Relaxed surfaces of MnAlGa (P4/nmm)

Miller indices refer to the conventional cell with roughly a = 3.9 Å, c = 6.0 Å. A slab's termination, or an adsorbate's site, needn't be the most stable one. Unless it was free, the lattice is the bulk crystal's, which may come from another functional.

A (001) slab (4 Al, 4 Ga and 4 Mn atoms), relaxed in RPBE:
12
Lattice="3.8826 0 0 0 3.8826 0 0 0 24.0694" pbc="T T F"
Ga 0.971 0.971 7.173
Al 2.912 2.912 7.187
Mn 2.912 0.971 8.94
Mn 0.971 2.912 8.94
Al 0.971 0.971 10.749
Ga 2.912 2.912 10.7
Al 2.912 2.912 13.32
Ga 0.971 0.971 13.37
Mn 2.912 0.971 15.13
Mn 0.971 2.912 15.13
Al 0.971 0.971 16.884
Ga 2.912 2.912 16.895

A (001) slab with C added as an adsorbate (8 Al, 1 C, 8 Ga and 8 Mn atoms, net moment 0.4 μB), relaxed in RPBE with the first 16 atoms held:
25
Lattice="3.8826 3.8826 0 -3.8826 3.8826 0 0 0 24.0694" pbc="T T F"
Ga 0.971 0.971 5.923
Al -0.971 2.912 5.937
Al 2.912 2.912 5.937
Ga 0.971 4.853 5.923
Mn -0.971 0.971 7.69
Mn -2.912 2.912 7.69
Mn 0.971 2.912 7.69
Mn -0.971 4.853 7.69
Ga -0.971 2.912 9.45
Ga 2.912 2.912 9.45
Al 0.971 0.971 9.499
Al 0.971 4.853 9.499
Ga 0.971 0.971 12.12
Al -0.971 2.912 12.07
Al 2.912 2.912 12.07
Ga 0.971 4.853 12.12
Mn -0.971 0.971 13.858
Mn -2.912 2.912 13.928
Mn 0.971 2.912 13.858
Mn -0.971 4.853 13.858
Ga -0.989 2.912 15.65
Ga -0.952 6.795 15.65
Al 0.971 1.032 15.655
Al 0.971 4.792 15.655
C 0.971 2.912 16.337

A (001) slab (8 Al, 8 Ga and 8 Mn atoms), relaxed in RPBE with the first 16 atoms held:
24
Lattice="3.8826 3.8826 0 -3.8826 3.8826 0 0 0 24.0694" pbc="T T F"
Ga 0.971 0.971 5.923
Al -0.971 2.912 5.937
Al 2.912 2.912 5.937
Ga 0.971 4.853 5.923
Mn -0.971 0.971 7.69
Mn -2.912 2.912 7.69
Mn 0.971 2.912 7.69
Mn -0.971 4.853 7.69
Ga -0.971 2.912 9.45
Ga 2.912 2.912 9.45
Al 0.971 0.971 9.499
Al 0.971 4.853 9.499
Ga 0.971 0.971 12.12
Al -0.971 2.912 12.07
Al 2.912 2.912 12.07
Ga 0.971 4.853 12.12
Mn -0.971 0.971 13.873
Mn -2.912 2.912 13.874
Mn 0.971 2.912 13.874
Mn -0.971 4.853 13.873
Al 0.971 0.971 15.622
Ga -0.969 2.912 15.635
Ga 2.911 2.912 15.635
Al 0.971 4.852 15.622
